Relaxed crystal structures

La2NiRuO6 (P21/c), relaxed in r2SCAN:
{"group": "P2_1/n", "cell": {"a": 5.588, "b": 5.574, "c": 7.87, "beta": 90.11}, "sites": [["La", "4e", 0.9917, 0.0515, 0.2509], ["Ni", "2c", 0, 0.5, 0], ["Ru", "2b", 0.5, 0, 0], ["O", "4e", 0.084, 0.4929, 0.2526], ["O", "4e", 0.7049, 0.2891, 0.0477], ["O", "4e", 0.2077, 0.2002, 0.959]]}

La2CrMoO6 (P21/c), relaxed in r2SCAN:
{"group": "P2_1/n", "cell": {"a": 5.584, "b": 5.649, "c": 7.924, "beta": 89.77}, "sites": [["La", "4e", 0.9918, 0.041, 0.2497], ["Cr", "2c", 0, 0.5, 0], ["Mo", "2b", 0.5, 0, 0], ["O", "4e", 0.0815, 0.48, 0.2427], ["O", "4e", 0.7159, 0.2968, 0.0427], ["O", "4e", 0.2012, 0.2159, 0.9559]]}

LaOsTcO6 (P312), relaxed in r2SCAN:
{"group": "P312", "cell": {"a": 5.258, "c": 5.147}, "sites": [["La", "1a", 0, 0, 0], ["Tc", "1d", "1/3", "2/3", 0.5], ["Os", "1f", "2/3", "1/3", 0.5], ["O", "6l", 0.3709, 0.006, 0.2908]]}

La2MnVO6 (P21/c), relaxed in r2SCAN:
{"group": "P2_1/n", "cell": {"a": 5.578, "b": 5.589, "c": 7.914, "beta": 89.89}, "sites": [["La", "4e", 0.9929, 0.0411, 0.2502], ["V", "2c", 0, 0.5, 0], ["Mn", "2b", 0.5, 0, 0], ["O", "4e", 0.0823, 0.4838, 0.2417], ["O", "4e", 0.7181, 0.3007, 0.0415], ["O", "4e", 0.1996, 0.2208, 0.9542]]}
